Relaxed crystal structures

NaCa2Ru3O9 (P-3c1), relaxed in r2SCAN:
{"group": "P-3c1", "cell": {"a": 5.466, "c": 13.052}, "sites": [["Na", "2a", 0, 0, 0.25], ["Ca", "4d", "1/3", "2/3", 0.9159], ["Ru", "2b", 0, 0, 0], ["Ru", "4d", "1/3", "2/3", 0.6681], ["O", "6f", 0.5799, 0, 0.25], ["O", "12g", 0.2504, 0.3397, 0.58]]}

NaCa2Ir3O9 (Cmcm), relaxed in r2SCAN:
{"group": "Cmcm", "cell": {"a": 9.374, "b": 9.898, "c": 7.267}, "sites": [["Na", "4c", 0, 0.2508, 0.25], ["Ca", "8g", 0.3275, 0.2493, 0.25], ["Ir", "4a", 0, 0, 0], ["Ir", "8e", 0.3342, 0, 0], ["O", "4c", 0, 0.9211, 0.25], ["O", "8g", 0.3331, 0.9246, 0.25], ["O", "8f", 0.5, 0.122, 0.0571], ["O", "16h", 0.1676, 0.1227, 0.0508]]}

NaCa2Co3O9 (P-3c1), relaxed in r2SCAN:
{"group": "P-3c1", "cell": {"a": 5.247, "c": 12.679}, "sites": [["Na", "2a", 0, 0, 0.25], ["Ca", "4d", "1/3", "2/3", 0.9179], ["Co", "2b", 0, 0, 0], ["Co", "4d", "1/3", "2/3", 0.6693], ["O", "6f", 0.5464, 0, 0.25], ["O", "12g", 0.2266, 0.336, 0.5807]]}

NaCa2Fe3O9 (P-3c1), relaxed in r2SCAN:
{"group": "P-3c1", "cell": {"a": 5.274, "c": 12.768}, "sites": [["Na", "2a", 0, 0, 0.25], ["Ca", "4d", "1/3", "2/3", 0.9151], ["Fe", "2b", 0, 0, 0], ["Fe", "4d", "1/3", "2/3", 0.6681], ["O", "6f", 0.5528, 0, 0.25], ["O", "12g", 0.2231, 0.3376, 0.5806]]}

NaAl3Ti2O9 (P-3), relaxed in r2SCAN:
{"group": "P-3", "cell": {"a": 4.923, "c": 14.082}, "sites": [["Na", "2d", "1/3", "2/3", 0.02], ["Ti", "2c", 0, 0, 0.168], ["Ti", "2d", "1/3", "2/3", 0.8034], ["Al", "2c", 0, 0, 0.3663], ["Al", "2d", "1/3", "2/3", 0.3316], ["Al", "2d", "1/3", "2/3", 0.5194], ["O", "6g", 0.3514, 0.308, 0.1138], ["O", "6g", 0.3055, -0.0044, 0.2737], ["O", "6g", 0.0292, 0.6677, 0.4244]]}

NaAl3Ge2O9 (P-3), relaxed in r2SCAN:
{"group": "P-3", "cell": {"a": 4.861, "c": 13.974}, "sites": [["Na", "2d", "1/3", "2/3", 0.0209], ["Ge", "2c", 0, 0, 0.1684], ["Ge", "2d", "1/3", "2/3", 0.807], ["Al", "2c", 0, 0, 0.3655], ["Al", "2d", "1/3", "2/3", 0.3286], ["Al", "2d", "1/3", "2/3", 0.5187], ["O", "6g", 0.3489, 0.3064, 0.1166], ["O", "6g", 0.31, 0.003, 0.2712], ["O", "6g", 0.0292, 0.6677, 0.4235]]}

NaAl3V2O9 (P-3), relaxed in r2SCAN:
{"group": "P-3", "cell": {"a": 4.878, "c": 14.048}, "sites": [["Na", "2d", "1/3", "2/3", 0.0185], ["V", "2c", 0, 0, 0.1634], ["V", "2d", "1/3", "2/3", 0.795], ["Al", "2c", 0, 0, 0.3638], ["Al", "2d", "1/3", "2/3", 0.3308], ["Al", "2d", "1/3", "2/3", 0.5185], ["O", "6g", 0.3359, 0.296, 0.112], ["O", "6g", 0.2973, -0.0137, 0.2716], ["O", "6g", 0.0273, 0.6662, 0.4237]]}

NaFe2Al3O9 (P-3), relaxed in r2SCAN:
{"group": "P-3", "cell": {"a": 4.871, "c": 13.973}, "sites": [["Na", "2d", "1/3", "2/3", 0.0235], ["Fe", "2c", 0, 0, 0.1703], ["Fe", "2d", "1/3", "2/3", 0.8005], ["Al", "2c", 0, 0, 0.3637], ["Al", "2d", "1/3", "2/3", 0.3293], ["Al", "2d", "1/3", "2/3", 0.5186], ["O", "6g", 0.3307, 0.277, 0.1111], ["O", "6g", 0.2937, -0.0145, 0.2702], ["O", "6g", 0.027, 0.6654, 0.4232]]}

NaCo2Al3O9 (P-3), relaxed in r2SCAN:
{"group": "P-3", "cell": {"a": 4.799, "c": 13.893}, "sites": [["Na", "2d", "1/3", "2/3", 0.0245], ["Co", "2c", 0, 0, 0.1795], ["Co", "2d", "1/3", "2/3", 0.8079], ["Al", "2c", 0, 0, 0.3636], ["Al", "2d", "1/3", "2/3", 0.3266], ["Al", "2d", "1/3", "2/3", 0.5182], ["O", "6g", 0.3433, 0.2826, 0.1147], ["O", "6g", 0.3068, -0.0031, 0.2681], ["O", "6g", 0.0278, 0.6667, 0.4226]]}
